Relaxed surfaces of MgAgGaTe3 (I-42d)

Miller indices refer to the conventional cell with roughly a = 6.3 Å, c = 37.4 Å. A slab's termination, or an adsorbate's site, needn't be the most stable one. Unless it was free, the lattice is the bulk crystal's, which may come from another functional.

A (110) slab (12 Ag, 12 Ga, 12 Mg and 36 Te atoms), relaxed in r2SCAN+rVV10:
72
Lattice="9.0072 0 0 -4.5036 18.4404 0 0 0 25.9309" pbc="T T F"
Te -0.078 10.782 6.719
Te 4.708 4.57 6.785
Te -0.194 16.747 7.136
Te 4.597 16.878 7.107
Te 0.025 4.76 7.398
Te 4.468 10.916 7.393
Ga 6.748 3.617 7.897
Mg 2.043 9.684 7.902
Mg -2.136 9.618 7.983
Ga -2.35 15.658 7.981
Ag 2.248 15.767 7.978
Ag 2.521 3.603 8.075
Ag 4.495 5.732 9.277
Ag -0.004 11.826 9.251
Mg -0.013 18.352 9.374
Mg 4.471 18.368 9.442
Te 6.724 1.573 9.47
Te 2.265 7.53 9.605
Ga 4.46 12.31 9.595
Te -2.252 13.645 9.594
Ga 0.075 6.08 9.654
Te 6.815 7.446 9.716
Te 2.197 13.649 9.707
Te 2.251 1.51 9.822
Te 4.534 10.746 11.731
Te 4.361 16.723 11.725
Te 0.149 16.814 11.71
Te 0.056 4.567 11.835
Te 4.415 4.553 11.845
Ag -2.211 15.349 11.803
Ag 6.744 3.018 11.873
Ga 2.235 3.066 11.949
Mg 2.272 9.126 11.911
Te -0.036 10.72 11.853
Ga 2.216 15.187 11.852
Mg 6.737 9.077 11.955
Ga -0.017 12.286 13.982
Mg 0.02 18.346 14.02
Mg 4.485 18.297 13.976
Te 2.216 1.5 14.078
Ga 4.468 5.967 14.079
Ag 0.041 6.129 14.128
Ag 4.492 12.238 14.058
Te -2.196 13.788 14.096
Te 2.164 13.773 14.086
Te 6.786 1.525 14.2
Te 6.613 7.503 14.205
Te 2.401 7.594 14.221
Te 0 10.73 16.109
Te 4.449 4.429 16.224
Te 4.563 16.667 16.215
Ga 6.712 3.089 16.336
Te 0 4.425 16.337
Ga -2.177 15.3 16.277
Te 0.013 16.75 16.326
Mg 6.723 9.148 16.489
Te 4.472 10.793 16.461
Mg 2.239 9.132 16.557
Ag 2.247 2.606 16.68
Ag 2.244 14.952 16.654
Mg 0.116 0.398 17.948
Ag 0.269 12.824 17.856
Mg 4.295 0.464 18.029
Ga -0.098 6.438 17.95
Ag 4.5 6.547 17.953
Ga 4.497 12.837 18.034
Te 6.72 1.696 18.538
Te -2.227 13.981 18.533
Te 2.057 7.527 18.795
Te 6.848 7.658 18.823
Te 2.456 13.79 19.146
Te 2.174 1.561 19.212

A (103) slab (8 Ag, 8 Ga, 8 Mg and 24 Te atoms), relaxed in r2SCAN+rVV10 with the first 21 atoms held:
48
Lattice="6.369 0 0 -3.1845 20.7682 0 0 0 27.1669" pbc="T T F"
Ga 3.185 3.904 11.416
Ga 0 11.005 11.509
Mg 3.185 17.838 11.463
Te -1.508 15.725 12.039
Te 4.777 1.92 12.123
Te 1.508 8.934 12.108
Mg 0 6.722 12.877
Ag 3.185 13.686 12.898
Ag 0 20.526 12.855
Te 1.701 4.598 13.475
Te -1.539 11.548 13.583
Te 1.701 18.498 13.692
Ag 0 2.569 14.312
Ag 3.185 9.409 14.269
Mg 0 16.374 14.29
Te 1.592 0.407 15.044
Te 4.861 7.37 15.127
Te 1.508 14.161 15.059
Mg 3.185 5.257 15.704
Ga 0 12.09 15.658
Ga 3.185 19.192 15.75
Te 5.294 0.443 7.861
Ag 3.268 2.006 8.366
Te 1.652 16.978 9.283
Te 1.451 3.55 9.432
Mg 0.544 19.527 9.376
Te -1.489 10.576 9.478
Ga 0.001 1.443 10.048
Mg 3.699 8.438 10.56
Te 1.754 12.863 10.616
Ga 0.546 15.081 10.646
Te 4.761 5.895 10.689
Te -1.737 20.083 10.771
Te 4.639 2.985 16.432
Te 1.571 10.079 16.398
Te -1.597 17.217 16.477
Mg 3.654 14.723 16.613
Ga 3.199 0.86 17.114
Ga -0.071 8.157 17.184
Te 1.385 5.934 17.715
Te 1.446 19.5 17.717
Te -1.247 12.827 17.82
Mg 0.492 3.344 17.983
Ag 3.723 10.439 18.019
Ag 0.124 0.181 18.836
Ag 3.316 7.332 18.808
Te 2.163 1.708 19.394
Te -1.018 8.788 19.491

A (105) slab (12 Ag, 12 Ga, 12 Mg and 36 Te atoms), relaxed in r2SCAN+rVV10 with the first 28 atoms held:
72
Lattice="6.369 0 0 -3.1845 24.3635 0 0 0 28.5003" pbc="T T F"
Te 4.83 9.427 11.489
Ag 3.185 7.188 11.659
Te 4.861 5.005 12.021
Mg 3.185 2.816 12.091
Te 4.669 0.501 12.307
Ga 0 22.696 12.427
Te 1.592 20.603 12.654
Ag 0 18.33 12.864
Te 1.701 16.162 13.207
Mg 0 13.957 13.296
Te 1.508 11.627 13.531
Ga 0 9.474 13.632
Te 1.539 7.346 13.899
Ga 0 5.219 14.165
Te 1.508 3.066 14.267
Mg 0 0.735 14.501
Te -1.484 22.894 14.59
Ag 3.185 20.726 14.934
Te -1.592 18.453 15.144
Ga 3.185 16.36 15.371
Te -1.701 14.191 15.491
Mg 3.185 11.876 15.707
Te 4.861 9.687 15.777
Ag 3.185 7.504 16.139
Te 4.83 5.265 16.309
Ag 3.185 3.026 16.48
Te 4.861 0.843 16.841
Mg 0 23.017 16.912
Te 4.755 9.402 7.21
Te 4.784 0.411 7.384
Te 4.799 4.639 7.412
Mg 3.65 7.094 7.978
Ga 3.646 2.481 8.219
Te 1.949 20.279 8.215
Te 1.564 15.719 8.582
Ag 0.577 22.626 8.679
Te 1.64 11.437 8.809
Ga -0.104 9.439 9.245
Mg 0.473 18.227 9.22
Te 1.414 7.239 9.5
Ga 0.431 13.573 9.46
Mg 0.053 4.854 9.68
Te 1.619 2.534 9.812
Ag 6.002 0.353 9.855
Te -1.615 22.657 10.331
Ga 3.155 20.567 10.484
Te -1.772 18.339 10.746
Mg 3.178 15.993 10.847
Te -1.584 13.738 11.037
Ag 3.007 11.511 11.204
Te 1.438 20.666 17.086
Ga -0.026 18.464 17.308
Te 1.56 16.359 17.449
Te 1.621 12.141 17.989
Ag -0.392 14.306 17.954
Mg 0.048 9.829 18.111
Te 1.438 7.45 18.294
Ga -0.055 5.25 18.524
Te 1.544 3.149 18.695
Mg 3.587 20.597 18.75
Ga -0.08 1.079 19.037
Te -1.805 23.182 19.024
Ag 3.735 16.374 19.103
Ga 3.647 12.196 19.582
Te -1.162 18.637 19.635
Mg 3.645 7.629 19.819
Ag 3.673 3.082 20.381
Te 4.816 10.051 20.397
Te -1.592 14.256 20.434
Ag 0.104 24.307 20.429
Te 5.014 5.501 20.734
Te 5.344 1.179 21.426

A (106) slab (20 Ag, 20 Ga, 20 Mg and 60 Te atoms), relaxed in r2SCAN+rVV10:
120
Lattice="6.369 0 0 0 53.1086 0 0 0 23.5029" pbc="T T F"
Te 1.652 41.481 6.759
Te 1.512 10.258 6.888
Te 1.795 28.094 6.857
Te 1.425 32.585 6.927
Te 1.622 46.003 6.883
Te 1.441 50.147 7.122
Te 1.508 14.447 7.241
Te 1.656 23.53 7.242
Te 1.649 36.749 7.205
Te 1.749 19.007 7.334
Te 1.433 1.204 7.436
Te 1.887 5.718 7.38
Ag 0.498 39.218 7.699
Mg 0.422 43.662 7.731
Mg 0.385 30.155 7.766
Ga 0.372 12.237 7.926
Ag 0.452 25.944 7.857
Ga 0.324 34.631 7.902
Ag 0.505 8.025 8.031
Ag 0.364 21.291 7.954
Mg 0.369 16.816 8.098
Ga 0.314 52.159 8.231
Mg 0.4 3.68 8.341
Ga 0.722 47.908 8.328
Mg 2.977 41.262 9.108
Te 4.582 38.992 9.234
Mg 2.997 27.84 9.282
Ag 2.861 32.27 9.284
Ga 3.173 36.791 9.337
Ag 2.675 10.032 9.376
Ga 2.996 23.413 9.402
Te 4.592 25.558 9.438
Te 4.606 34.56 9.413
Ag 2.819 45.733 9.373
Te 4.711 12.167 9.507
Mg 3.16 14.501 9.507
Te 4.68 30.154 9.547
Te 4.637 43.519 9.47
Ag 2.744 49.696 9.546
Te 4.654 7.953 9.642
Te 4.519 16.911 9.616
Ga 3.022 19.134 9.579
Te 4.568 21.264 9.579
Mg 3.144 1.214 9.657
Ga 3.072 5.865 9.677
Te 4.83 47.776 9.656
Te 4.497 3.581 9.801
Te 4.664 51.981 9.78
Mg 6.275 39.004 11.407
Te 1.632 36.811 11.506
Te 1.447 41.338 11.504
Mg 6.214 25.664 11.64
Te 1.399 27.991 11.649
Ag 6.348 34.562 11.614
Ga 6.154 43.403 11.589
Ag 6.316 16.652 11.741
Te 1.606 23.523 11.687
Ga 6.176 30.078 11.708
Te 1.454 32.207 11.708
Te 1.454 5.739 11.795
Ga 6.176 7.868 11.794
Te 1.606 14.423 11.816
Te 1.508 18.973 11.751
Ag 6.316 21.294 11.762
Te 1.386 45.527 11.751
Ag 6.348 3.384 11.889
Te 1.399 9.955 11.854
Mg 6.214 12.282 11.863
Ga 6.154 47.652 11.914
Te 1.632 1.136 11.997
Te 1.447 49.716 11.998
Mg 6.275 52.051 12.096
Te 4.497 34.365 13.702
Te 4.664 39.073 13.723
Ga 3.072 32.081 13.826
Mg 3.144 36.732 13.845
Te 4.83 43.278 13.847
Te 4.568 16.682 13.924
Ga 3.022 18.812 13.924
Te 4.519 21.035 13.887
Te 4.654 29.993 13.861
Te 4.68 7.792 13.956
Mg 3.16 23.445 13.996
Te 4.711 25.779 13.996
Ag 2.744 41.358 13.957
Te 4.637 47.536 14.033
Te 4.606 3.386 14.09
Te 4.592 12.388 14.065
Ga 2.996 14.533 14.101
Ag 2.675 27.914 14.127
Ag 2.819 45.321 14.13
Ga 3.173 1.155 14.166
Ag 2.861 5.676 14.219
Mg 2.997 10.106 14.221
Te 4.582 52.063 14.269
Mg 2.977 49.792 14.395
Mg 0.4 34.266 15.162
Ga 0.722 43.147 15.175
Ga 0.314 38.896 15.272
Mg 0.369 21.13 15.405
Ag 0.364 16.655 15.549
Ag 0.505 29.921 15.472
Ga 0.324 3.315 15.601
Ag 0.452 12.002 15.646
Ga 0.372 25.709 15.577
Mg 0.385 7.791 15.737
Mg 0.422 47.392 15.772
Ag 0.498 51.837 15.804
Te 1.887 32.229 16.123
Te 1.433 36.742 16.067
Te 1.749 18.939 16.169
Te 1.649 1.197 16.298
Te 1.656 14.417 16.261
Te 1.508 23.499 16.262
Te 1.441 40.908 16.381
Te 1.425 5.361 16.576
Te 1.795 9.852 16.646
Te 1.512 27.688 16.614
Te 1.622 45.052 16.62
Te 1.652 49.574 16.744
